Relaxed structures: Pnma Sb2Se3(100) on F-43m ZnTe(100)

3 cells of Sb2Se3(100) on 8 of ZnTe(100), with [010] along [001]; the film is strained by +4.6% and +1.6% in the plane and −2.1% along its normal. The learned potential PET-MAD placed the film on the substrate, for up to three pairs of terminations. DFT then relaxed up to 6 Å on each side of the interface, with the rest of the substrate held and the rest of the film rigid, and the same atoms of each slab alone.

The interface (48 Sb, 72 Se, 48 Te and 48 Zn atoms), relaxed in r2SCAN+rVV10:
216
Lattice="8.606 8.606 0 -8.606 8.606 0 0 0 56" pbc="T T F"
Zn -0.003 0.006 7.615
Zn -4.306 4.308 7.615
Zn 4.3 4.308 7.615
Zn -0.003 8.611 7.615
Te 0.002 2.439 7.663
Te 0.004 6.177 7.659
Te -4.301 6.742 7.663
Te 4.305 6.742 7.663
Te -4.299 10.48 7.659
Te 4.307 10.48 7.659
Te 0.002 11.045 7.663
Te 0.004 14.783 7.659
Zn -2.15 2.154 9.254
Zn -6.452 6.457 9.254
Zn -2.147 6.455 9.252
Zn 2.153 6.457 9.254
Zn -6.45 10.758 9.252
Zn -2.15 10.76 9.254
Zn 2.155 10.758 9.252
Zn -2.148 15.061 9.252
Te -2.165 4.304 10.79
Te 2.165 4.303 10.789
Te -6.468 8.607 10.79
Te -2.138 8.606 10.789
Te 2.138 8.607 10.79
Te 6.468 8.606 10.789
Te -2.165 12.911 10.79
Te 2.165 12.909 10.789
Zn 0 0 12.314
Zn -4.303 4.303 12.314
Zn 0 4.303 12.314
Zn 4.303 4.303 12.314
Zn -4.303 8.606 12.314
Zn 0 8.606 12.314
Zn 4.303 8.606 12.314
Zn 0 12.909 12.314
Te 0 2.151 13.836
Te -4.303 6.455 13.836
Te 0 6.455 13.836
Te 4.303 6.455 13.836
Te -4.303 10.758 13.836
Te 0 10.758 13.836
Te 4.303 10.758 13.836
Te 0 15.06 13.836
Zn -2.151 2.151 15.357
Zn 2.151 2.151 15.357
Zn -6.455 6.455 15.357
Zn -2.152 6.455 15.357
Zn 2.151 6.455 15.357
Zn 6.455 6.455 15.357
Zn -2.151 10.758 15.357
Zn 2.151 10.758 15.357
Te -2.151 4.303 16.878
Te 2.151 4.303 16.878
Te -6.455 8.606 16.878
Te -2.152 8.606 16.878
Te 2.152 8.606 16.878
Te 6.455 8.606 16.878
Te -2.152 12.909 16.878
Te 2.152 12.909 16.878
Zn 0 0 18.4
Zn -4.303 4.303 18.4
Zn 0 4.303 18.4
Zn 4.303 4.303 18.4
Zn -4.303 8.606 18.4
Zn 0 8.606 18.4
Zn 4.303 8.606 18.4
Zn 0 12.909 18.4
Te 0.017 2.159 19.895
Te -4.321 6.479 19.935
Te 0.011 6.453 19.915
Te 4.277 6.458 19.915
Te -4.299 10.736 19.945
Te 4.306 10.75 19.895
Te 0.003 10.779 19.94
Te 0.009 15.031 19.936
Zn 6.415 6.42 21.432
Zn -2.13 6.471 21.428
Zn 6.471 10.695 21.403
Zn 2.186 10.816 21.444
Zn 2.128 2.17 21.468
Zn 2.142 6.432 21.48
Zn -6.459 6.481 21.506
Zn -2.143 10.749 21.492
Te -2.471 4.284 22.883
Te 6.796 8.547 22.927
Te 2.297 4.297 23.03
Te 2.023 8.67 22.974
Te -6.694 8.63 23.109
Te -1.812 8.578 23.1
Te -2.484 12.888 23.08
Te 2.402 12.923 23.129
Zn -4.254 8.612 23.151
Zn -0.045 12.905 23.156
Zn -0.105 4.139 23.707
Zn 4.438 8.874 23.652
Se 2.135 6.727 25.952
Se 4.793 9.73 26.002
Se -0.703 3.917 26.15
Sb -3.621 3.842 26.535
Se -0.034 0.333 26.591
Se 5.694 6.062 26.57
Sb -0.505 6.55 26.623
Sb 2.212 9.451 26.576
Se 2.887 3.122 26.684
Se -3.558 6.7 27.63
Se 2.248 12.378 27.575
Se -0.775 9.605 27.718
Sb 3.478 5.413 27.923
Sb 0.779 2.374 28.099
Sb 6.551 8.07 28.077
Sb -6.5 6.829 28.554
Sb -3.642 9.709 28.631
Sb -0.875 12.484 28.598
Se -2.906 3.18 28.943
Se 2.781 8.872 29.045
Se -0.012 6.074 29.102
Se -0.446 15.078 29.645
Se -6.185 9.257 29.7
Se -3.282 12.181 29.7
Sb 3.003 11.598 29.949
Sb -2.809 5.886 29.985
Sb 0.074 8.791 30.041
Se -5.568 5.783 30.737
Se -2.718 8.638 30.816
Se 0.248 11.61 30.763
Se 0.249 2.896 31.662
Se 3.118 5.765 31.662
Se 5.986 8.634 31.662
Sb 0.114 0.184 32.428
Sb 2.982 3.053 32.428
Sb 5.851 5.921 32.428
Se -3.33 3.617 32.643
Se -0.461 6.486 32.643
Se 2.407 9.355 32.643
Se -5.694 8.837 33.444
Se -2.825 11.706 33.444
Se 0.043 14.575 33.444
Sb -0.918 4.067 33.731
Sb 1.951 6.936 33.731
Sb 4.82 9.805 33.731
Sb -5.371 5.667 34.515
Sb -2.503 8.535 34.515
Sb 0.366 11.404 34.515
Se -0.618 0.915 34.804
Se 2.251 3.783 34.804
Se 5.119 6.652 34.804
Se -2.966 6.131 35.614
Se -0.098 8.999 35.614
Se 2.771 11.868 35.614
Sb -6.425 9.555 35.827
Sb -3.556 12.424 35.827
Sb -0.688 15.292 35.827
Se -6.551 6.847 36.581
Se -3.682 9.716 36.581
Se -0.813 12.584 36.581
Se -0.813 3.982 37.532
Se 2.055 6.851 37.532
Se 4.924 9.72 37.532
Sb -3.553 3.813 38.307
Sb -0.684 6.682 38.307
Sb 2.185 9.55 38.307
Se -0.1 0.393 38.512
Se 2.769 3.261 38.512
Se 5.637 6.13 38.512
Se -3.483 6.644 39.325
Se -0.614 9.513 39.325
Se 2.254 12.382 39.325
Sb 0.356 2.808 39.6
Sb 3.225 5.677 39.6
Sb 6.094 8.546 39.6
Sb -6.66 6.944 40.389
Sb -3.791 9.812 40.389
Sb -0.923 12.681 40.389
Se -2.819 3.091 40.687
Se 0.049 5.96 40.687
Se 2.918 8.829 40.687
Se -6.201 9.354 41.48
Se -3.332 12.223 41.48
Se -0.464 15.091 41.48
Sb -2.76 5.908 41.702
Sb 0.109 8.777 41.702
Sb 2.978 11.645 41.702
Se -5.489 5.764 42.456
Se -2.621 8.633 42.456
Se 0.248 11.501 42.456
Se 0.249 2.896 43.404
Se 3.118 5.765 43.404
Se 5.986 8.634 43.404
Sb 0.104 0.147 44.191
Sb 2.972 3.015 44.191
Sb 5.841 5.884 44.191
Se -3.323 3.609 44.448
Se -0.454 6.477 44.448
Se 2.415 9.346 44.448
Se -5.704 8.851 45.165
Se -2.835 11.719 45.165
Se 0.033 14.588 45.165
Sb -0.874 4.021 45.493
Sb 1.995 6.889 45.493
Sb 4.864 9.758 45.493
Sb -5.246 5.53 46.402
Sb -2.377 8.399 46.402
Sb 0.492 11.267 46.402
Se -0.639 0.918 46.537
Se 2.23 3.787 46.537
Se 5.098 6.656 46.537
Se -2.934 6.086 47.596
Se -0.065 8.955 47.596
Sb -6.367 9.502 47.55
Se 2.804 11.824 47.596
Sb -3.498 12.371 47.55
Sb -0.629 15.24 47.55
Se -6.557 6.84 48.357
Se -3.688 9.708 48.357
Se -0.82 12.577 48.357

The strained slab of Pnma Sb2Se3(100) alone (48 Sb and 72 Se atoms), relaxed in r2SCAN+rVV10:
120
Lattice="8.606 8.606 0 -8.606 8.606 0 0 0 35.84" pbc="T T F"
Se -0.836 3.995 6.675
Se 2.033 6.862 6.674
Se 4.901 9.732 6.675
Se -0.105 0.394 7.42
Se 2.765 3.262 7.42
Se 5.633 6.132 7.419
Sb -3.51 3.794 7.465
Sb -0.639 6.663 7.464
Sb 2.227 9.531 7.466
Se -3.512 6.667 8.475
Se -0.642 9.536 8.475
Se 2.227 12.403 8.475
Sb 0.468 2.689 8.63
Sb 3.338 5.557 8.631
Sb 6.206 8.426 8.631
Sb -6.631 6.923 9.496
Sb -3.763 9.791 9.496
Sb -0.896 12.661 9.497
Se -2.863 3.152 9.858
Se 0.005 6.02 9.857
Se 2.875 8.887 9.858
Se -6.219 9.379 10.519
Se -3.351 12.248 10.519
Se -0.482 15.117 10.518
Sb -2.791 5.926 10.835
Sb 0.078 8.795 10.835
Sb 2.946 11.662 10.836
Se -5.535 5.82 11.604
Se -2.665 8.691 11.605
Se 0.203 11.559 11.604
Se 0.273 2.903 12.502
Se 3.141 5.772 12.502
Se 6.01 8.64 12.502
Sb 0.138 0.19 13.267
Sb 3.006 3.059 13.267
Sb 5.875 5.928 13.267
Se -3.306 3.624 13.482
Se -0.438 6.493 13.482
Se 2.431 9.361 13.482
Se -5.67 8.844 14.284
Se -2.802 11.713 14.284
Se 0.067 14.581 14.284
Sb -0.894 4.074 14.571
Sb 1.975 6.942 14.571
Sb 4.843 9.811 14.571
Sb -5.347 5.673 15.354
Sb -2.479 8.542 15.354
Sb 0.39 11.411 15.354
Se -0.594 0.921 15.644
Se 2.274 3.79 15.644
Se 5.143 6.659 15.644
Se -2.943 6.137 16.454
Se -0.074 9.006 16.454
Se 2.795 11.875 16.454
Sb -6.401 9.562 16.667
Sb -3.532 12.43 16.667
Sb -0.664 15.299 16.667
Se -6.527 6.854 17.42
Se -3.658 9.722 17.42
Se -0.79 12.591 17.42
Se -0.79 3.989 18.372
Se 2.079 6.857 18.372
Se 4.948 9.726 18.372
Sb -3.529 3.82 19.146
Sb -0.66 6.688 19.146
Sb 2.209 9.557 19.146
Se -0.076 0.399 19.351
Se 2.793 3.268 19.351
Se 5.661 6.137 19.351
Se -3.459 6.651 20.165
Se -0.59 9.52 20.165
Se 2.278 12.388 20.165
Sb 0.38 2.815 20.44
Sb 3.249 5.684 20.44
Sb 6.117 8.552 20.44
Sb -6.636 6.951 21.228
Sb -3.768 9.819 21.228
Sb -0.899 12.688 21.228
Se -2.796 3.098 21.526
Se 0.073 5.967 21.526
Se 2.942 8.835 21.526
Se -6.177 9.361 22.319
Se -3.309 12.229 22.319
Se -0.44 15.098 22.319
Sb -2.736 5.915 22.541
Sb 0.133 8.783 22.541
Sb 3.001 11.652 22.541
Se -5.466 5.771 23.296
Se -2.597 8.639 23.296
Se 0.272 11.508 23.296
Se 0.273 2.903 24.243
Se 3.141 5.772 24.243
Se 6.01 8.64 24.243
Sb 0.127 0.153 25.031
Sb 2.996 3.022 25.031
Sb 5.865 5.891 25.031
Se -3.299 3.615 25.287
Se -0.43 6.484 25.287
Se 2.439 9.353 25.287
Se -5.68 8.857 26.004
Se -2.812 11.726 26.004
Se 0.057 14.594 26.004
Sb -0.85 4.027 26.333
Sb 2.019 6.896 26.333
Sb 4.888 9.765 26.333
Sb -5.222 5.537 27.241
Sb -2.353 8.405 27.241
Sb 0.515 11.274 27.241
Se -0.615 0.925 27.377
Se 2.254 3.794 27.377
Se 5.122 6.662 27.377
Se -2.91 6.093 28.436
Se -0.041 8.962 28.436
Sb -6.343 9.509 28.389
Se 2.828 11.83 28.436
Sb -3.474 12.378 28.389
Sb -0.606 15.246 28.389
Se -6.533 6.846 29.197
Se -3.665 9.715 29.197
Se -0.796 12.583 29.197

The interface (48 Sb, 72 Se, 48 Te and 48 Zn atoms), relaxed in r2SCAN+rVV10:
216
Lattice="8.606 8.606 0 -8.606 8.606 0 0 0 57.6" pbc="T T F"
Te 0.006 6.438 6.947
Te -4.298 10.741 6.947
Te 4.309 10.741 6.947
Te 0.006 15.044 6.947
Zn -1.569 6.461 8.874
Zn 1.576 6.464 8.879
Zn -5.872 10.764 8.874
Zn -2.727 10.767 8.879
Zn 2.734 10.764 8.874
Zn 5.879 10.767 8.879
Zn -1.569 15.067 8.874
Zn 1.576 15.07 8.879
Te -2.152 4.312 10.27
Te 2.153 4.307 10.268
Te -6.455 8.615 10.27
Te -2.15 8.61 10.268
Te 2.151 8.615 10.27
Te 6.456 8.61 10.268
Te -2.152 12.918 10.27
Te 2.153 12.913 10.268
Zn 0 0.021 11.809
Zn -4.303 4.324 11.809
Zn 0.001 4.281 11.806
Zn 4.303 4.324 11.809
Zn -4.302 8.584 11.806
Zn 0 8.627 11.809
Zn 4.304 8.584 11.806
Zn 0.001 12.887 11.806
Te 0 2.151 13.32
Te -4.303 6.455 13.32
Te 0 6.455 13.32
Te 4.303 6.455 13.32
Te -4.303 10.758 13.32
Te 0 10.758 13.32
Te 4.303 10.758 13.32
Te 0 15.06 13.32
Zn -2.151 2.151 14.841
Zn 2.151 2.151 14.841
Zn -6.455 6.455 14.841
Zn -2.152 6.455 14.841
Zn 2.151 6.455 14.841
Zn 6.455 6.455 14.841
Zn -2.151 10.758 14.841
Zn 2.151 10.758 14.841
Te -2.151 4.303 16.363
Te 2.151 4.303 16.363
Te -6.455 8.606 16.363
Te -2.152 8.606 16.363
Te 2.152 8.606 16.363
Te 6.455 8.606 16.363
Te -2.152 12.909 16.363
Te 2.152 12.909 16.363
Zn 0 0 17.884
Zn -4.303 4.303 17.884
Zn 0 4.303 17.884
Zn 4.303 4.303 17.884
Zn -4.303 8.606 17.884
Zn 0 8.606 17.884
Zn 4.303 8.606 17.884
Zn 0 12.909 17.884
Te 0 2.151 19.405
Te -4.303 6.455 19.405
Te 0 6.455 19.405
Te 4.303 6.455 19.405
Te -4.303 10.758 19.405
Te 0 10.758 19.405
Te 4.303 10.758 19.405
Te 0 15.06 19.405
Zn 2.133 6.443 20.913
Zn -2.135 6.454 20.905
Zn -6.436 10.74 20.924
Zn 6.435 10.739 20.922
Zn -2.174 10.781 20.921
Zn 2.173 10.779 20.917
Zn -2.131 15.067 20.931
Zn 2.127 15.07 20.939
Te -2.169 4.3 22.419
Te 2.159 4.29 22.45
Te -2.15 8.612 22.406
Te 2.165 8.609 22.407
Te -6.447 8.614 22.505
Te 6.484 8.602 22.498
Te -2.145 12.925 22.485
Te 2.15 12.917 22.471
Zn -0.02 3.803 23.825
Zn 4.296 8.056 23.835
Zn 0.006 9.183 23.793
Zn 0.033 0.622 23.925
Zn -4.3 4.896 23.866
Zn 4.312 4.869 23.872
Zn -4.252 8.031 23.868
Zn 0.014 12.276 23.877
Te -0.141 2.272 25.796
Te -4.132 6.46 25.78
Te 4.004 6.481 25.753
Te -0.006 10.681 25.769
Se -3.286 11.968 28.048
Se -6.17 9.08 28.065
Se -0.414 14.79 28.076
Sb 2.59 3.167 28.825
Sb -0.255 0.287 28.883
Sb 5.517 6.014 28.896
Se -2.577 8.385 28.864
Se -5.464 5.476 29.012
Se 0.309 11.239 29.127
Se -0.219 3.124 29.835
Se 2.636 6.022 29.85
Se 5.507 8.896 29.867
Sb -4.897 7.85 30.067
Sb -2.112 10.709 30.087
Sb 0.785 13.64 30.17
Sb -3.397 3.449 30.945
Sb -0.511 6.308 30.929
Sb 2.352 9.176 30.953
Se -5.327 11.114 31.211
Se -8.176 8.221 31.263
Se -2.426 13.948 31.3
Se -2.937 5.882 31.988
Se -0.082 8.712 32.003
Se 2.81 11.598 32.029
Sb 0.484 2.412 32.225
Sb 3.356 5.263 32.21
Sb 6.217 8.141 32.231
Se -2.232 2.306 33.005
Se 0.617 5.149 32.995
Se 3.494 8.021 33.015
Se -5.1 8.047 33.92
Se -2.231 10.916 33.92
Se 0.638 13.785 33.92
Sb -5.235 5.335 34.686
Sb -2.367 8.204 34.686
Sb 0.502 11.072 34.686
Se -0.073 0.163 34.901
Se 2.796 3.031 34.901
Se 5.665 5.9 34.901
Se -2.437 5.382 35.702
Se 0.432 8.251 35.702
Se 3.3 11.12 35.702
Sb -6.266 9.218 35.989
Sb -3.398 12.087 35.989
Sb -0.529 14.956 35.989
Sb -2.114 2.212 36.773
Sb 0.755 5.08 36.773
Sb 3.623 7.949 36.773
Se -5.967 6.066 37.062
Se -3.098 8.934 37.062
Se -0.23 11.803 37.062
Se 0.291 2.676 37.872
Se 3.159 5.544 37.872
Se 6.028 8.413 37.872
Sb -3.168 6.1 38.085
Sb -0.299 8.969 38.085
Sb 2.57 11.838 38.085
Se -3.293 3.392 38.838
Se -0.425 6.261 38.838
Se 2.444 9.13 38.838
Se -6.162 9.133 39.79
Se -3.294 12.002 39.79
Se -0.425 14.87 39.79
Sb -0.295 0.358 40.565
Sb 2.573 3.227 40.565
Sb 5.442 6.095 40.565
Se -5.449 5.544 40.77
Se -2.58 8.412 40.77
Se 0.289 11.281 40.77
Se -0.226 3.189 41.583
Se 2.643 6.058 41.583
Se 5.512 8.927 41.583
Sb -4.993 7.959 41.858
Sb -2.124 10.828 41.858
Sb 0.745 13.697 41.858
Sb -3.403 3.489 42.646
Sb -0.534 6.357 42.646
Sb 2.334 9.226 42.646
Se -8.168 8.242 42.945
Se -5.3 11.111 42.945
Se -2.431 13.98 42.945
Se -2.944 5.899 43.738
Se -0.075 8.768 43.738
Se 2.793 11.636 43.738
Sb 0.497 2.453 43.96
Sb 3.366 5.322 43.96
Sb 6.235 8.19 43.96
Se -2.232 2.309 44.714
Se 0.636 5.178 44.714
Se 3.505 8.046 44.714
Se -5.1 8.047 45.662
Se -2.231 10.916 45.662
Se 0.638 13.785 45.662
Sb -5.245 5.298 46.449
Sb -2.377 8.166 46.449
Sb 0.492 11.035 46.449
Se -0.065 0.154 46.706
Se 2.803 3.022 46.706
Se 5.672 5.891 46.706
Se -2.447 5.396 47.423
Se 0.422 8.264 47.423
Se 3.29 11.133 47.423
Sb -6.222 9.172 47.751
Sb -3.354 12.04 47.751
Sb -0.485 14.909 47.751
Sb -1.989 2.075 48.66
Sb 0.88 4.944 48.66
Sb 3.749 7.812 48.66
Se -5.988 6.069 48.795
Se -3.119 8.938 48.795
Se -0.25 11.807 48.795
Sb -3.109 6.048 49.808
Sb -0.241 8.916 49.808
Sb 2.628 11.785 49.808
Se 0.324 2.631 49.854
Se 3.192 5.5 49.854
Se 6.061 8.369 49.854
Se -3.3 3.385 50.615
Se -0.431 6.253 50.615
Se 2.437 9.122 50.615
